Computed properties of Ag2ZnAl2S5 (Cm)

Ag2ZnAl2S5 was modelled from Ag2ZnIn2S5 (Cm; itself a constructed crystal) by replacing In by Al.

r2SCAN: meta-GGA DFT (VASP), gave the structure
G0W0@r2SCAN: many-body GW (VASP), at the r2SCAN geometry
PBEsol: plane-wave DFT (GPAW), relaxed for itself

Computing times, on virtual CPUs of a shared Intel Xeon server
Method | k-points | One run
r2SCAN (VASP) | 6×5×6 | not given
r2SCAN (GPAW) | 6×5×6 | 7.2 min on 8 CPUs
PBEsol (GPAW) | 6×5×6 | 3.4 min on 6 CPUs
mBJ (VASP) | 6×5×6 | not given
HSE06 (VASP) | 4×3×4 | not given
G0W0@r2SCAN (VASP) | 3×2×3 | not given
evGW0@r2SCAN (VASP) | 3×2×3 | not given
One run is the wall time to compute the 10-atom cell from scratch, at fixed geometry with those k-points, plus any analysis of its bands, orbitals and charges, which differs between methods.

The G0W0@r2SCAN gap is rough, as its basis and k-mesh aren't fully converged. The formation energy's elemental references include the S8 molecule.

The crystal is monoclinic (Cm). Its primitive cell in fractional coordinates:
a, b, c = 3.76, 5.777, 10.181 Å; α, β, γ = 106.45°, 100.64°, 90°
S 0.8933 0.1631 0.7867
S 0.6838 0.9693 0.3676
S 0.4899 0.7019 0.9797
S 0.2951 0.503 0.5903
S 0.1057 0.3749 0.2115
Zn 0.5901 0.5916 0.1801
Ag 0.9994 0.007 0.9988
Ag 0.7884 0.7977 0.5767
Al 0.3948 0.387 0.7897
Al 0.1944 0.2086 0.3888

At 0 K, the machine-learned potential PET-MAD-S 1.6 finds no imaginary vibration in a supercell of 80 atoms.

Property | Method and value
Band gap (eV) | r2SCAN gives 1.73, G0W0@r2SCAN gives 2.51, PBEsol gives 1.09
Formation energy (eV/atom) | r2SCAN gives −0.903, PBEsol gives −0.747
Volume per atom (Å³) | r2SCAN gives 20.81, PBEsol gives 20.43
Harmonic-mean electron mass (m_e) | r2SCAN gives 0.235, PBEsol gives 0.196
Harmonic-mean hole mass (m_e) | r2SCAN gives 0.88, PBEsol gives 0.70

In r2SCAN the gap is direct; the valence edge is mainly S p and Ag d. The self-consistent evGW0@r2SCAN in the program VASP gives a band gap of 2.62 eV.